Relaxed crystal structures

Tl2Ag2SnTe4 (Fmm2), relaxed in HSE06:
{"group": "Fmm2", "cell": {"a": 12.147, "b": 12.518, "c": 7.584}, "sites": [["Tl", "8b", 0.25, 0.25, 0], ["Ag", "8c", 0, 0.1152, 0.0985], ["Sn", "4a", 0, 0, 0.522], ["Te", "8c", 0, 0.1745, 0.7451], ["Te", "8d", 0.1749, 0, 0.2866]]}

AgScTe2 (P3m1), relaxed in HSE06:
{"group": "P3m1", "cell": {"a": 4.264, "c": 7.46}, "sites": [["Sc", "1a", 0, 0, 0], ["Te", "1b", "1/3", "2/3", 0.2274], ["Te", "1c", "2/3", "1/3", 0.7933], ["Ag", "1c", "2/3", "1/3", 0.4283]]}

AgYTe2 (R-3m), relaxed in HSE06:
{"group": "R-3m", "cell": {"a": 4.389, "c": 21.057}, "sites": [["Ag", "3a", 0, 0, 0], ["Y", "3b", 0, 0, 0.5], ["Te", "6c", 0, 0, 0.2505]]}

Ag3TaTe4 (P-43m), relaxed in HSE06:
{"group": "P-43m", "cell": {"a": 6.514}, "sites": [["Ta", "1a", 0, 0, 0], ["Ag", "3d", 0.5, 0, 0], ["Te", "4e", 0.2368, 0.2368, 0.2368]]}

AgLuTe2 (R-3m), relaxed in HSE06:
{"group": "R-3m", "cell": {"a": 4.329, "c": 21.117}, "sites": [["Ag", "3a", 0, 0, 0], ["Lu", "3b", 0, 0, 0.5], ["Te", "6c", 0, 0, 0.249]]}

AgLuTe2 (R3m), relaxed in HSE06:
{"group": "R3m", "cell": {"a": 4.384, "c": 22.647}, "sites": [["Lu", "3a", 0, 0, 0], ["Ag", "3a", 0, 0, 0.1419], ["Te", "3a", 0, 0, 0.263], ["Te", "3a", 0, 0, 0.7471]]}

LiAgLu2Te4 (R3m), relaxed in HSE06:
{"group": "R3m", "cell": {"a": 4.333, "c": 43.774}, "sites": [["Lu", "3a", 0, 0, 0], ["Lu", "3a", 0, 0, 0.5076], ["Ag", "3a", 0, 0, 0.0745], ["Li", "3a", 0, 0, 0.2504], ["Te", "3a", 0, 0, 0.3745], ["Te", "3a", 0, 0, 0.1366], ["Te", "3a", 0, 0, 0.8818], ["Te", "3a", 0, 0, 0.6282]]}

AgSbTe2 (R-3m), relaxed in HSE06:
{"group": "R-3m", "cell": {"a": 4.341, "c": 20.824}, "sites": [["Ag", "3a", 0, 0, 0], ["Sb", "3b", 0, 0, 0.5], ["Te", "6c", 0, 0, 0.252]]}

NaAgLu2Te4 (R3m), relaxed in HSE06:
{"group": "R3m", "cell": {"a": 4.371, "c": 45.234}, "sites": [["Lu", "3a", 0, 0, 0], ["Lu", "3a", 0, 0, 0.5009], ["Ag", "3a", 0, 0, 0.0715], ["Na", "3a", 0, 0, 0.2486], ["Te", "3a", 0, 0, 0.3727], ["Te", "3a", 0, 0, 0.1314], ["Te", "3a", 0, 0, 0.8729], ["Te", "3a", 0, 0, 0.6298]]}

AgLu2CuTe4 (R3m), relaxed in HSE06:
{"group": "R3m", "cell": {"a": 4.34, "c": 44.1}, "sites": [["Lu", "3a", 0, 0, 0], ["Lu", "3a", 0, 0, 0.5056], ["Ag", "3a", 0, 0, 0.0737], ["Cu", "3a", 0, 0, 0.5714], ["Te", "3a", 0, 0, 0.3749], ["Te", "3a", 0, 0, 0.1359], ["Te", "3a", 0, 0, 0.8823], ["Te", "3a", 0, 0, 0.63]]}
